Relaxed structures from a DFT study of interstitial H near the interface of SiO2 on 4H-SiC(1-100)

They can include metastable forms and reference structures, such as a clean host or a free molecule. Learned potentials proposed many of the starting structures, and made any amorphous part.

A periodic cell (C80H5O69Si112, charge +1), relaxed in r2SCAN:
266
Lattice="12.3112 0 0 0 10.0772 0 -0.1149 0.7693 25.09" pbc="T T T"
Si 7.628 5.17 0.188
Si 4.535 5.284 0.169
C 7.764 7.075 0.203
C 1.495 7.188 0.235
C 4.61 7.197 0.152
H 3.041 10.036 0.172
Si 10.755 5.149 0.348
Si 1.484 5.298 0.307
C 10.747 7.041 0.37
Si 6.101 2.697 1.135
Si 3.032 2.788 1.117
C 9.158 4.546 1.129
C 6.08 4.582 1.053
Si 3.061 7.768 1.126
Si 6.167 7.778 1.051
Si 9.19 2.702 1.224
Si 12.3 2.657 1.156
C -0.005 4.543 1.172
C 3.04 4.682 1.18
Si 9.218 7.765 1.195
Si 12.286 7.766 1.179
C 3.048 9.636 1.196
C 12.239 9.645 1.191
C 6.172 9.661 1.158
C 9.197 9.659 1.177
Si 1.503 0.201 2.037
Si 4.598 0.21 2.018
C 1.533 2.094 2.029
C 4.556 2.108 2.003
Si 7.669 0.196 2.086
Si 10.728 0.192 2.092
C 7.638 2.092 2.068
C 10.748 2.087 2.072
Si 6.114 5.223 2.873
Si 9.185 5.218 2.913
Si 12.287 5.207 2.945
Si 3.049 5.256 2.943
C 3.058 7.145 2.917
C 6.152 7.123 2.853
C 9.211 7.115 2.948
C 12.29 7.108 2.941
Si 1.517 2.713 3.812
Si 4.574 2.716 3.795
Si 7.655 2.712 3.826
Si 10.745 2.709 3.832
C 1.515 4.602 3.841
C 4.588 4.606 3.805
C 7.648 4.6 3.802
C 10.732 4.597 3.816
Si 7.667 7.742 3.808
Si 10.751 7.739 3.832
Si 1.517 7.754 3.819
Si 4.607 7.759 3.779
C 1.504 9.642 3.82
C 4.599 9.647 3.804
C 7.672 9.63 3.846
C 10.739 9.627 3.853
Si 3.051 0.191 4.694
Si 6.127 0.193 4.704
Si 9.206 0.188 4.73
Si 12.283 0.191 4.718
C 3.047 2.087 4.701
C 6.115 2.087 4.692
C 9.203 2.085 4.719
C 12.285 2.088 4.711
Si 1.507 5.233 5.611
Si 4.59 5.233 5.579
Si 7.66 5.232 5.583
Si 10.738 5.231 5.593
C 1.513 7.127 5.607
C 4.599 7.13 5.572
C 7.668 7.124 5.591
C 10.747 7.122 5.609
Si 3.043 2.711 6.469
Si 6.124 2.709 6.458
Si 9.209 2.711 6.489
Si 12.277 2.712 6.482
C 3.053 4.602 6.497
C 6.12 4.597 6.468
C 9.206 4.6 6.484
C 12.27 4.602 6.499
Si -0.031 7.749 6.496
Si 3.06 7.749 6.476
Si 9.208 7.749 6.487
Si 6.134 7.751 6.47
C -0.03 9.637 6.498
C 3.048 9.637 6.48
C 6.132 9.638 6.482
C 9.214 9.637 6.506
C 4.587 2.083 7.332
C 1.497 2.087 7.363
C 7.664 2.085 7.357
C 10.751 2.094 7.401
Si 1.507 10.269 7.37
Si 4.59 10.265 7.352
Si 7.672 10.269 7.37
Si 10.751 10.272 7.393
Si 6.123 5.23 8.232
C 6.142 7.122 8.249
Si 3.054 5.23 8.277
Si 9.206 5.234 8.259
Si 12.261 5.233 8.277
C -0.039 7.125 8.289
C 3.061 7.124 8.272
C 9.211 7.127 8.271
Si 1.486 2.701 9.129
Si 4.593 2.708 9.081
Si 7.663 2.711 9.121
C 7.655 4.599 9.102
Si 4.62 7.739 9.141
Si 1.512 7.752 9.143
C 4.596 9.621 9.126
C 7.68 9.638 9.149
Si 10.749 2.716 9.186
C 1.488 4.593 9.157
C 4.604 4.598 9.174
C 10.729 4.609 9.215
Si 7.675 7.754 9.151
Si 10.73 7.755 9.18
C 1.501 9.637 9.158
C 10.757 9.643 9.181
C 3.051 2.054 9.924
C 6.108 2.074 9.965
C 9.195 2.084 10.027
Si 3.06 10.232 10.007
Si 6.129 10.268 9.995
Si 9.216 10.277 10.049
C -0.015 2.104 10.118
Si -0.023 10.276 10.085
Si 7.647 5.24 10.844
Si 1.483 5.249 10.909
C 1.516 7.134 10.931
C 4.659 7.117 10.942
C 7.68 7.137 10.941
Si 4.657 5.226 10.974
Si 10.707 5.264 11.008
C 10.713 7.154 11.001
Si 3.034 2.688 11.621
Si 6.071 2.678 11.713
Si 9.207 2.686 11.796
C 3.022 4.588 11.758
C 9.121 4.564 11.781
Si 3.103 7.713 11.764
Si -0.03 7.78 11.797
Si 6.176 7.808 11.837
C 3.074 9.577 11.8
C 6.138 9.681 11.768
C 9.222 9.697 11.845
Si -0.019 2.738 11.933
C -0.039 4.646 11.94
C 6.205 4.552 11.86
Si 9.171 7.822 11.88
C -0.016 9.634 11.892
C 4.514 2.097 12.603
C 7.603 2.119 12.637
C 1.61 2.05 12.67
C 10.731 2.087 12.729
Si 1.572 10.218 12.705
Si 4.596 10.277 12.66
Si 7.65 10.331 12.68
Si 10.759 10.289 12.802
O 8.701 4.947 13.156
O 3.226 6.93 13.241
O -0.051 7.105 13.315
Si 3.058 5.337 13.42
Si 7.155 4.448 13.519
O 6.379 7.5 13.468
O 8.974 7.562 13.515
Si -0.026 5.515 13.573
H 10.658 2.474 13.755
O 7.309 2.838 13.891
O 2.118 2.553 13.97
Si 3.773 2.76 14.142
H 4.626 9.823 14.066
O 1.744 9.693 14.231
O 7.611 9.723 14.196
O 1.542 5.263 14.275
Si 7.654 8.094 14.343
O 3.967 4.408 14.375
O 10.837 9.813 14.373
O 6.594 5.123 14.839
O 11.365 5.082 14.809
H 1.545 5.157 15.257
O 4.237 2.077 15.5
Si 1.782 8.978 15.679
O 2.806 7.7 15.764
O 7.651 7.808 15.934
Si 11.197 9.389 15.901
O 0.252 8.497 15.966
Si 11.356 4.662 16.381
Si 6.158 5.148 16.391
O 11.04 3.086 16.473
O 5.113 6.388 16.51
O 9.965 8.649 16.606
O 11.533 0.598 16.805
O 2.31 10.082 16.752
Si 4.261 2.815 16.943
O 0.591 4.888 16.937
Si 4.014 7.505 16.863
O 5.542 3.772 16.988
O 3.006 3.835 17.108
O 4.645 9.006 17.106
O 7.541 5.222 17.17
O 10.241 5.467 17.191
Si 8.506 8.344 17.246
Si 11.71 2.009 17.49
O 0.953 2.409 17.711
Si 3.61 10.127 17.739
Si 1.576 3.894 17.834
O 4.211 1.547 17.948
Si 8.843 5.524 18.035
O 7.78 9.633 17.959
O 3.255 7.085 18.233
O 8.669 7.128 18.345
O 11.049 2.142 18.943
O 8.896 4.356 19.168
O 3.188 9.577 19.201
O 1.759 4.366 19.353
Si 8.023 10.198 19.502
Si 3.335 7.997 19.58
O 9.6 9.792 19.61
O 7.894 1.782 19.785
O 4.822 7.761 20.149
Si 8.56 3.238 20.336
O 11.692 8.153 20.338
O 2.08 7.585 20.479
O 7.016 9.307 20.465
Si 11.288 2.152 20.552
Si 10.673 9.369 20.743
Si 1.194 4.348 20.88
O 0.211 3.075 21.019
O 11.546 10.709 21.048
O 9.91 2.78 21.112
O 0.368 5.736 21.069
Si 0.601 7.343 21.08
Si 6.116 8.06 21.072
O 6.94 6.668 21.234
O 7.784 4.172 21.445
O 2.443 4.162 21.926
O 9.668 8.976 21.935
Si 7.804 5.644 22.167
O 9.244 6.425 22.349
O 5.494 8.34 22.53
O 0.608 7.91 22.577
Si 9.374 7.894 23.067
O 2.937 8.962 23.105
Si 2.748 4.515 23.483
Si 1.408 8.8 23.645
Si 4.475 8.931 23.612
O 4.099 5.425 23.747
O 7.311 5.47 23.714
O 0.775 10.315 23.684
O 4.966 10.497 23.735
O 7.648 0.903 23.855
O 10.497 0.876 23.884
O 1.461 5.428 23.896
O 7.996 8.244 23.899
H 10.697 5.497 24.029
O 10.651 8.134 24.043
Si 11.985 1.044 24.562
Si 6.172 1.122 24.551
Si 9.072 1.211 24.597
O 2.86 3.267 24.558
O 5.961 2.732 24.745
O -0.091 2.664 24.765
O 9.082 2.833 24.812

A periodic cell (C80H5O69Si112, charge +1), relaxed in r2SCAN:
266
Lattice="12.3112 0 0 0 10.0772 0 -0.1149 0.7693 25.09" pbc="T T T"
Si 7.649 5.169 0.19
Si 4.556 5.281 0.175
C 7.785 7.074 0.209
C 1.516 7.186 0.24
C 4.632 7.194 0.156
H 3.062 10.034 0.178
Si 1.506 5.295 0.314
Si 10.775 5.147 0.351
C 10.768 7.039 0.374
Si 6.123 2.695 1.142
Si 3.054 2.786 1.126
C 9.179 4.545 1.133
C 6.101 4.579 1.058
Si 3.082 7.766 1.13
Si 6.188 7.776 1.056
Si 0.01 2.655 1.162
Si 9.211 2.701 1.23
C 0.016 4.54 1.178
C 3.061 4.679 1.187
Si -0.004 7.764 1.184
Si 9.239 7.762 1.2
C 3.069 9.634 1.202
C 12.261 9.642 1.197
C 6.193 9.659 1.164
C 9.219 9.657 1.183
Si 1.525 0.198 2.043
Si 4.619 0.207 2.024
C 1.554 2.091 2.037
C 4.577 2.105 2.011
Si 7.691 0.193 2.092
Si 10.749 0.19 2.098
C 7.659 2.09 2.075
C 10.77 2.085 2.079
Si 6.136 5.221 2.877
Si 9.206 5.216 2.918
Si 3.071 5.254 2.949
C 0 7.106 2.947
C 3.08 7.142 2.922
C 6.174 7.12 2.858
Si -0.003 5.205 2.95
C 9.233 7.112 2.953
Si 1.538 2.71 3.819
Si 4.596 2.713 3.801
Si 7.677 2.709 3.833
Si 10.767 2.707 3.838
C 1.537 4.6 3.847
C 4.611 4.604 3.811
C 7.67 4.597 3.808
C 10.753 4.594 3.822
Si 7.689 7.739 3.813
Si 10.773 7.736 3.838
Si 1.539 7.751 3.825
Si 4.629 7.756 3.784
C 1.525 9.639 3.827
C 4.62 9.644 3.81
C 7.693 9.627 3.853
C 10.761 9.624 3.859
Si -0.006 0.188 4.724
Si 3.073 0.187 4.7
Si 6.149 0.19 4.711
Si 9.228 0.185 4.737
C -0.004 2.085 4.72
C 3.069 2.084 4.708
C 6.136 2.084 4.7
C 9.226 2.083 4.726
Si 1.529 5.229 5.617
Si 4.613 5.23 5.585
Si 7.683 5.229 5.588
Si 10.76 5.228 5.598
C 1.535 7.124 5.614
C 4.622 7.127 5.578
C 7.691 7.121 5.596
C 10.77 7.119 5.616
Si -0.012 2.71 6.489
Si 3.065 2.708 6.475
Si 6.146 2.707 6.465
Si 9.232 2.709 6.495
C -0.019 4.598 6.505
C 3.076 4.598 6.502
C 6.143 4.594 6.473
C 9.227 4.598 6.49
Si -0.008 7.745 6.503
Si 3.083 7.744 6.482
Si 6.157 7.747 6.475
Si 9.231 7.746 6.493
C -0.008 9.633 6.506
C 3.07 9.633 6.487
C 6.153 9.635 6.489
C 9.236 9.634 6.512
C 4.608 2.08 7.341
C 1.521 2.082 7.373
C 7.686 2.082 7.363
C 10.774 2.09 7.409
Si 1.53 10.264 7.377
Si 4.611 10.261 7.358
Si 7.694 10.265 7.376
Si 10.773 10.268 7.4
Si 6.147 5.227 8.237
Si -0.028 5.228 8.284
Si 3.077 5.226 8.283
Si 9.23 5.231 8.266
C -0.015 7.121 8.296
C 3.085 7.12 8.277
C 6.167 7.119 8.253
C 9.234 7.124 8.278
Si 1.508 2.701 9.136
Si 4.616 2.708 9.087
Si 7.688 2.71 9.125
C 7.679 4.597 9.109
Si 4.645 7.733 9.146
C 4.617 9.618 9.135
Si 10.77 2.717 9.193
C 1.512 4.589 9.159
C 4.63 4.595 9.178
C 10.75 4.608 9.221
Si 1.536 7.743 9.153
Si 7.698 7.75 9.157
Si 10.754 7.75 9.19
C 1.524 9.631 9.167
C 7.702 9.635 9.155
C 10.778 9.639 9.188
C 3.072 2.048 9.944
C 6.132 2.071 9.968
C 9.217 2.081 10.037
Si 3.082 10.225 10.014
Si 6.152 10.263 10.002
C 0.01 2.099 10.129
Si -0.002 10.27 10.088
Si 9.237 10.275 10.054
Si 1.502 5.237 10.917
Si 7.674 5.239 10.851
C 1.542 7.126 10.937
C 4.688 7.114 10.943
C 7.705 7.135 10.948
Si 4.679 5.224 10.982
Si 10.737 5.261 11.023
C 10.736 7.151 11.009
Si 3.074 2.715 11.625
Si 6.112 2.684 11.706
Si 9.229 2.688 11.805
C 3.058 4.589 11.757
C 9.145 4.563 11.789
Si 3.132 7.691 11.774
Si -0.005 7.755 11.818
Si 6.201 7.798 11.844
C 3.097 9.563 11.814
C 6.161 9.675 11.776
C 9.241 9.695 11.848
Si -0.021 2.766 11.933
C 6.231 4.553 11.871
C -0.024 4.652 11.938
Si 9.197 7.816 11.889
C 0 9.621 11.897
C 1.625 2.035 12.639
C 4.552 2.086 12.605
C 7.624 2.118 12.65
C 10.752 2.086 12.737
Si 1.584 10.196 12.675
Si 4.623 10.258 12.668
Si 7.673 10.328 12.689
Si 10.774 10.288 12.802
O 8.728 4.941 13.165
O 3.281 6.934 13.245
O -0.01 7.105 13.329
Si 3.002 5.347 13.448
Si 7.184 4.458 13.537
O 6.405 7.495 13.476
O 8.996 7.563 13.523
Si 0.101 5.503 13.627
H 10.673 2.477 13.761
O 7.31 2.839 13.9
O 2.14 2.446 14.041
Si 3.961 2.8 14.144
H 4.645 9.829 14.082
O 1.586 5.187 14.198
O 7.629 9.721 14.205
O 4.028 4.411 14.325
O 1.732 9.879 14.278
Si 7.679 8.09 14.355
O 10.835 9.821 14.371
H 1.928 1.712 14.66
O 11.398 5.096 14.809
O 6.665 5.127 14.879
O 4.21 2.08 15.529
O 2.825 7.8 15.722
Si 1.778 9.039 15.69
O 7.675 7.812 15.947
Si 11.198 9.416 15.903
O 0.262 8.537 15.951
Si 11.331 4.7 16.38
Si 6.129 5.198 16.401
O 5.087 6.443 16.441
O 11.02 3.111 16.461
O 9.978 8.678 16.621
O 11.548 0.636 16.781
Si 4.01 7.567 16.832
O 2.301 10.149 16.765
Si 4.207 2.872 16.968
O 5.492 3.814 16.957
O 2.955 3.884 17.081
O 0.45 4.954 17.141
O 10.117 5.474 17.085
O 4.64 9.068 17.104
O 7.421 5.298 17.308
Si 8.524 8.359 17.262
Si 11.704 2.049 17.477
O 0.952 2.445 17.671
Si 1.533 3.952 17.842
Si 3.605 10.174 17.759
O 4.178 1.604 17.973
Si 8.812 5.548 18.045
O 7.791 9.651 17.963
O 3.257 7.134 18.201
O 8.697 7.158 18.372
O 11.065 2.149 18.942
O 8.92 4.368 19.164
O 3.192 9.602 19.212
O 1.821 4.336 19.376
Si 8.037 10.211 19.507
Si 3.347 8.016 19.569
O 9.613 9.798 19.616
O 7.909 1.793 19.785
O 4.837 7.774 20.132
Si 8.58 3.25 20.333
O 11.709 8.156 20.345
O 2.098 7.593 20.469
O 7.029 9.318 20.468
Si 11.304 2.159 20.55
Si 10.689 9.374 20.746
Si 1.224 4.341 20.886
O 0.227 3.077 21.024
O 11.561 10.714 21.048
O 9.927 2.788 21.111
O 0.4 5.733 21.066
Si 0.622 7.341 21.077
Si 6.128 8.066 21.065
O 6.953 6.675 21.232
O 7.8 4.182 21.443
O 2.464 4.15 21.942
O 9.687 8.982 21.942
Si 7.818 5.652 22.166
O 9.258 6.432 22.35
O 5.503 8.339 22.523
O 0.634 7.903 22.578
Si 9.392 7.898 23.071
O 2.956 8.963 23.113
Si 2.769 4.509 23.493
Si 1.427 8.795 23.648
Si 4.494 8.929 23.614
O 7.328 5.475 23.715
O 0.792 10.309 23.688
O 4.989 10.494 23.741
O 4.12 5.42 23.755
O 7.669 0.902 23.861
O 10.517 0.875 23.891
O 1.482 5.423 23.905
O 8.015 8.247 23.906
H 10.717 5.496 24.032
O 10.671 8.133 24.047
Si 12.006 1.042 24.567
Si 6.194 1.12 24.557
Si 9.093 1.21 24.603
O 2.883 3.262 24.57
O -0.069 2.661 24.772
O 5.982 2.729 24.752
O 9.103 2.832 24.819

A periodic cell (C80H5O69Si112, charge -1), relaxed in r2SCAN:
266
Lattice="12.3112 0 0 0 10.0772 0 -0.1149 0.7693 25.09" pbc="T T T"
Si 7.628 5.159 0.175
Si 4.536 5.279 0.173
C 7.764 7.065 0.209
C 1.499 7.182 0.241
C 4.613 7.193 0.154
H 3.042 10.032 0.173
Si 1.489 5.291 0.315
Si 10.759 5.143 0.351
C 10.749 7.035 0.375
Si 6.103 2.695 1.138
Si 3.036 2.786 1.127
C 9.16 4.542 1.126
C 6.082 4.577 1.052
Si 3.064 7.766 1.128
Si 6.169 7.773 1.054
Si 9.192 2.699 1.224
Si 12.304 2.653 1.158
C -0.002 4.538 1.178
C 3.043 4.679 1.188
Si 9.219 7.758 1.198
Si 12.289 7.762 1.182
C 3.05 9.634 1.197
C 12.242 9.641 1.194
C 6.174 9.657 1.16
C 9.197 9.654 1.18
Si 1.506 0.199 2.041
Si 4.6 0.208 2.022
C 1.536 2.092 2.033
C 4.56 2.106 2.008
Si 7.671 0.193 2.089
Si 10.73 0.189 2.094
C 7.64 2.09 2.068
C 10.75 2.084 2.071
Si 6.117 5.223 2.874
Si 9.186 5.217 2.913
Si 12.289 5.207 2.949
Si 3.052 5.258 2.949
C 3.06 7.146 2.918
C 6.154 7.123 2.854
C 9.213 7.114 2.95
C 12.292 7.108 2.943
Si 1.518 2.715 3.817
Si 4.577 2.718 3.8
Si 7.657 2.713 3.828
Si 10.747 2.711 3.833
C 1.517 4.605 3.843
C 4.592 4.608 3.806
C 7.65 4.601 3.8
C 10.732 4.599 3.815
Si 7.669 7.743 3.812
Si 10.753 7.74 3.836
Si 1.519 7.755 3.824
Si 4.609 7.76 3.783
C 1.506 9.643 3.821
C 4.601 9.649 3.803
C 7.673 9.631 3.846
C 10.741 9.629 3.852
Si 3.053 0.194 4.699
Si 6.129 0.196 4.708
Si 9.208 0.191 4.734
Si 12.285 0.194 4.722
C 3.049 2.091 4.7
C 6.118 2.09 4.692
C 9.205 2.089 4.716
C 12.286 2.092 4.71
Si 1.508 5.238 5.617
Si 4.592 5.238 5.584
Si 7.661 5.237 5.586
Si 10.738 5.236 5.597
C 1.515 7.133 5.606
C 4.602 7.135 5.57
C 7.67 7.129 5.588
C 10.749 7.127 5.608
Si 3.045 2.719 6.474
Si 6.126 2.717 6.462
Si 9.211 2.719 6.493
Si 12.278 2.721 6.486
C 3.055 4.609 6.494
C 6.122 4.604 6.465
C 9.205 4.608 6.481
C 12.269 4.61 6.496
Si -0.029 7.756 6.502
Si 3.062 7.755 6.481
Si 6.135 7.757 6.474
Si 9.209 7.756 6.491
C -0.028 9.644 6.495
C 3.05 9.644 6.476
C 6.133 9.645 6.479
C 9.214 9.645 6.502
C 4.59 2.092 7.329
C 1.499 2.096 7.358
C 7.666 2.094 7.355
C 10.751 2.104 7.396
Si 1.509 10.278 7.375
Si 4.591 10.274 7.357
Si 7.673 10.277 7.374
Si 10.752 10.282 7.397
Si 6.121 5.239 8.239
C 6.144 7.132 8.242
Si 3.053 5.239 8.285
Si 9.207 5.244 8.266
Si 12.261 5.243 8.285
C -0.037 7.136 8.283
C 3.065 7.134 8.264
C 9.211 7.138 8.265
Si 1.487 2.719 9.133
Si 4.593 2.722 9.086
Si 7.664 2.725 9.128
C 1.488 4.608 9.149
C 7.654 4.612 9.099
Si 4.623 7.748 9.146
Si 1.517 7.762 9.149
C 4.597 9.633 9.121
C 1.504 9.65 9.15
C 7.681 9.65 9.144
Si 10.752 2.734 9.192
C 4.606 4.611 9.169
C 10.724 4.625 9.21
Si 7.676 7.764 9.153
Si 10.732 7.767 9.184
C 10.758 9.658 9.172
C 3.053 2.068 9.917
C 6.11 2.087 9.961
C 9.197 2.1 10.025
Si 3.061 10.247 10.012
Si 6.129 10.28 10
Si 9.218 10.293 10.049
C -0.015 2.124 10.111
Si -0.02 10.299 10.084
Si 1.473 5.258 10.925
Si 7.642 5.252 10.852
C 1.524 7.15 10.915
C 4.664 7.131 10.93
C 7.681 7.151 10.933
Si 4.64 5.237 10.992
Si 10.718 5.279 11.027
C 10.714 7.173 10.985
Si 3.033 2.723 11.62
Si 6.065 2.694 11.719
C 3.023 4.61 11.748
Si 9.21 2.706 11.805
C 9.114 4.582 11.78
Si 3.107 7.718 11.775
Si -0.02 7.798 11.793
Si 6.175 7.817 11.836
C 3.075 9.59 11.791
C 6.138 9.692 11.765
C 9.222 9.713 11.833
Si -0.017 2.789 11.946
C 6.2 4.566 11.86
C -0.052 4.684 11.93
Si 9.18 7.837 11.872
C -0.014 9.657 11.867
C 4.516 2.112 12.596
C 7.602 2.13 12.633
C 1.61 2.071 12.651
C 10.733 2.106 12.72
Si 1.569 10.245 12.692
Si 4.591 10.298 12.657
Si 7.651 10.341 12.679
Si 10.767 10.309 12.79
O 8.678 4.963 13.147
O 3.274 6.947 13.225
O -0.027 7.172 13.287
Si 7.143 4.463 13.539
Si 2.951 5.36 13.464
O 6.389 7.502 13.459
O 8.977 7.575 13.494
Si 0.022 5.57 13.645
H 10.678 2.492 13.749
O 2.131 2.539 13.941
O 7.3 2.846 13.885
Si 3.764 2.803 14.138
H 4.627 9.836 14.059
O 1.523 5.295 14.19
O 1.744 9.738 14.217
O 7.612 9.723 14.188
O 3.98 4.433 14.326
Si 7.667 8.091 14.34
O 10.828 9.816 14.343
O 11.206 5.331 14.745
O 6.614 5.12 14.877
H 0.073 3.557 15.441
O 4.206 2.111 15.502
O 2.828 7.772 15.735
Si 1.771 9.014 15.664
O 7.664 7.797 15.923
O 0.253 8.524 15.939
Si 11.201 9.414 15.881
Si 11.413 4.486 16.209
Si 6.122 5.173 16.421
O 5.118 6.455 16.483
O 9.967 8.678 16.58
O 11.533 0.631 16.752
O 10.65 3.083 16.781
Si 4.01 7.557 16.84
O 2.279 10.112 16.758
Si 4.137 2.877 16.936
O 10.159 5.43 16.943
O 5.418 3.836 17
O 2.864 3.852 17.069
O 4.63 9.062 17.12
Si 8.545 8.299 17.238
O 0.346 4.991 17.278
O 7.447 5.217 17.283
Si 11.586 2.023 17.524
O 0.826 2.449 17.743
Si 3.575 10.175 17.739
Si 1.437 3.948 17.835
Si 8.909 5.467 17.915
O 4.137 1.604 17.952
O 7.804 9.587 17.966
O 3.26 7.122 18.217
O 8.728 7.082 18.311
O 11.049 1.91 19.041
O 8.969 4.335 19.128
O 3.177 9.604 19.21
O 1.832 4.286 19.387
Si 8.051 10.179 19.487
Si 3.333 8.021 19.562
O 9.614 9.741 19.634
O 7.938 1.762 19.77
O 4.814 7.78 20.161
Si 8.617 3.238 20.285
O 11.695 8.126 20.381
O 2.091 7.595 20.482
O 7.025 9.31 20.471
Si 11.297 2.095 20.608
Si 10.676 9.343 20.776
Si 1.217 4.297 20.869
O 9.925 2.778 21.14
O 0.219 3.036 21.06
O 0.41 5.702 21.086
Si 0.619 7.309 21.079
Si 6.122 8.066 21.061
O 6.942 6.672 21.246
O 11.525 10.666 21.189
O 7.807 4.169 21.405
O 2.452 4.119 21.952
O 9.642 8.952 21.952
Si 7.809 5.623 22.143
O 9.247 6.399 22.372
O 5.508 8.343 22.533
O 0.632 7.87 22.59
Si 9.368 7.87 23.074
O 2.943 8.961 23.115
Si 2.749 4.497 23.488
Si 1.413 8.782 23.643
Si 4.483 8.926 23.608
O 7.31 5.453 23.704
O 0.781 10.298 23.696
O 4.965 10.496 23.742
O 4.098 5.415 23.757
O 7.648 0.898 23.861
O 10.5 0.866 23.9
O 1.465 5.411 23.912
O 7.997 8.238 23.912
H 10.709 5.49 24.034
O 10.649 8.12 24.047
Si 11.991 1.035 24.563
Si 6.173 1.117 24.554
Si 9.073 1.204 24.599
O 2.869 3.257 24.575
O 5.962 2.727 24.749
O -0.085 2.655 24.768
O 9.083 2.827 24.814
